Relaxed surfaces of GaTeI (P21/c)

Miller indices refer to the conventional cell with roughly a = 8.2 Å, b = 7.3 Å, c = 8.0 Å, beta = 117.0°. A slab's termination, or an adsorbate's site, needn't be the most stable one. Unless it was free, the lattice is the bulk crystal's, which may come from another functional.

A (100) slab (8 Ga, 8 I and 8 Te atoms), relaxed in r2SCAN+D4:
24
Lattice="7.3215 0 0 0 7.9764 0 0 0 26.5468" pbc="T T F"
I 4.575 0.722 7.132
I 6.407 4.71 7.132
Te 1.06 1.493 8.433
Te 2.601 5.481 8.433
Ga 5.874 1.18 9.273
Ga 5.108 5.168 9.273
Ga 2.226 3.314 9.947
Ga 1.434 7.302 9.947
Te 4.73 3.004 10.793
Te 6.252 6.992 10.793
I 0.928 3.804 12.082
I 2.733 7.792 12.082
I 6.394 0.959 14.465
I 4.588 4.947 14.465
Te 2.591 1.759 15.753
Te 1.07 5.747 15.753
Ga 5.095 1.449 16.6
Ga 5.887 5.437 16.6
Ga 1.448 3.583 17.274
Ga 2.213 7.571 17.274
Te 6.262 3.27 18.114
Te 4.72 7.258 18.114
I 0.914 0.053 19.414
I 2.746 4.041 19.414

A (20-1) slab (12 Ga, 12 I and 12 Te atoms), relaxed in r2SCAN+D4:
36
Lattice="7.3215 0 0 0 14.2498 0 0 0 27.1734" pbc="T T F"
I 2.526 9.917 7.125
Te 6.135 11.439 7.916
Ga 1.391 11.588 8.693
Te 2.395 13.929 8.8
I 0.907 6.48 9.175
Ga 4.787 13.275 9.295
I 6.182 1.063 9.815
Te 4.705 7.801 9.875
Ga 5.977 10.065 10.168
Ga 2.193 8.01 10.745
Te 1.092 10.363 11.112
I 2.722 3.089 11.224
I 4.667 11.774 11.719
Te 6.236 4.462 11.96
Ga 5.068 6.785 12.33
Ga 1.436 4.601 12.804
Te 2.553 6.958 13.177
I 1.02 13.839 13.298
I 6.302 8.384 13.875
Te 4.768 1.016 13.996
Ga 5.885 3.373 14.37
Ga 2.254 1.189 14.844
Te 1.085 3.512 15.213
I 2.654 10.45 15.454
I 4.599 4.885 15.95
Te 6.229 11.861 16.062
Ga 5.128 14.214 16.428
Ga 1.344 12.159 17.006
Te 2.617 0.173 17.299
I 1.139 6.911 17.359
Ga 2.534 8.949 17.879
I 6.414 1.494 17.998
Te 4.927 8.294 18.374
Ga 5.93 10.636 18.48
Te 1.187 10.785 19.257
I 4.796 12.306 20.049

A (101) slab (12 Ga, 12 I and 12 Te atoms), relaxed in r2SCAN+D4:
36
Lattice="7.3215 0 0 0 13.8093 0 0 0 30.6938" pbc="T T F"
I 6.2 1.484 6.941
Te 2.438 1.015 8.687
Ga 4.822 1.81 9.015
I 4.667 4.635 9.32
Ga 1.408 2.007 10.794
Te 1.113 4.715 10.815
Te 6.159 1.372 11.287
I 6.374 8.098 11.402
Ga 6.003 4.001 11.518
Te 2.6 8.108 12.927
I 2.558 1.396 13.007
Ga 2.236 5.46 13.073
Ga 5.102 7.418 13.501
I 4.587 11.531 13.453
Te 4.74 4.769 13.675
Te 1.066 11.522 14.955
I 0.94 4.798 15.16
Ga 1.44 8.884 15.168
I 6.382 1.106 15.534
Ga 5.881 10.829 15.526
Te 6.255 8.192 15.738
Te 2.582 1.136 17.019
I 2.734 8.183 17.241
Ga 2.219 12.295 17.192
Ga 5.086 0.444 17.621
I 4.764 4.509 17.687
Te 4.722 11.606 17.766
Ga 1.319 1.903 19.175
I 0.947 11.615 19.292
Te 1.163 4.532 19.407
Te 6.209 1.189 19.879
Ga 5.913 3.898 19.899
I 2.654 1.27 21.374
Ga 2.5 4.094 21.679
Te 4.884 4.889 22.007
I 1.122 4.421 23.753

A (111) slab (12 Ga, 12 I and 12 Te atoms), relaxed in r2SCAN+D4:
36
Lattice="10.8271 0 0 2.203 10.7852 0 0 0 27.5653" pbc="T T F"
I 9.32 1.093 7.486
I 1.343 4.284 8.406
Ga 0.483 2.036 9.084
Te 2.236 0.052 9.283
Te 5.832 2.867 9.376
Ga 7.748 1.224 9.8
I 12.16 8.32 9.993
Te 8.528 9.805 10.312
Ga 4.473 0.985 10.504
I 5.561 7.34 10.792
Ga 2.589 10.226 11.12
Te 9.885 1.785 11.287
Ga 9.014 9.182 12.846
I 3.808 1.415 12.931
Te 10.36 6.865 12.965
Ga 4.991 7.782 13.233
I 7.236 4.39 13.449
Te 3.179 9.71 13.626
Te 3.458 5.719 13.939
I 8.025 0.254 14.116
Ga 1.646 7.647 14.332
I 11.453 3.228 14.634
Te 7.104 8.564 14.601
Ga 8.45 6.247 14.72
Te 5.377 2.859 16.278
Ga 4.049 5.203 16.445
I 11.904 8.089 16.773
Ga 10.788 3.658 17.062
Te 8.936 5.624 17.253
I 5.304 7.109 17.572
Ga 7.513 3.42 17.765
Te 9.429 1.777 18.189
Te 2.198 4.591 18.283
Ga 3.951 2.607 18.481
I 3.091 0.359 19.159
I 5.941 3.55 20.08
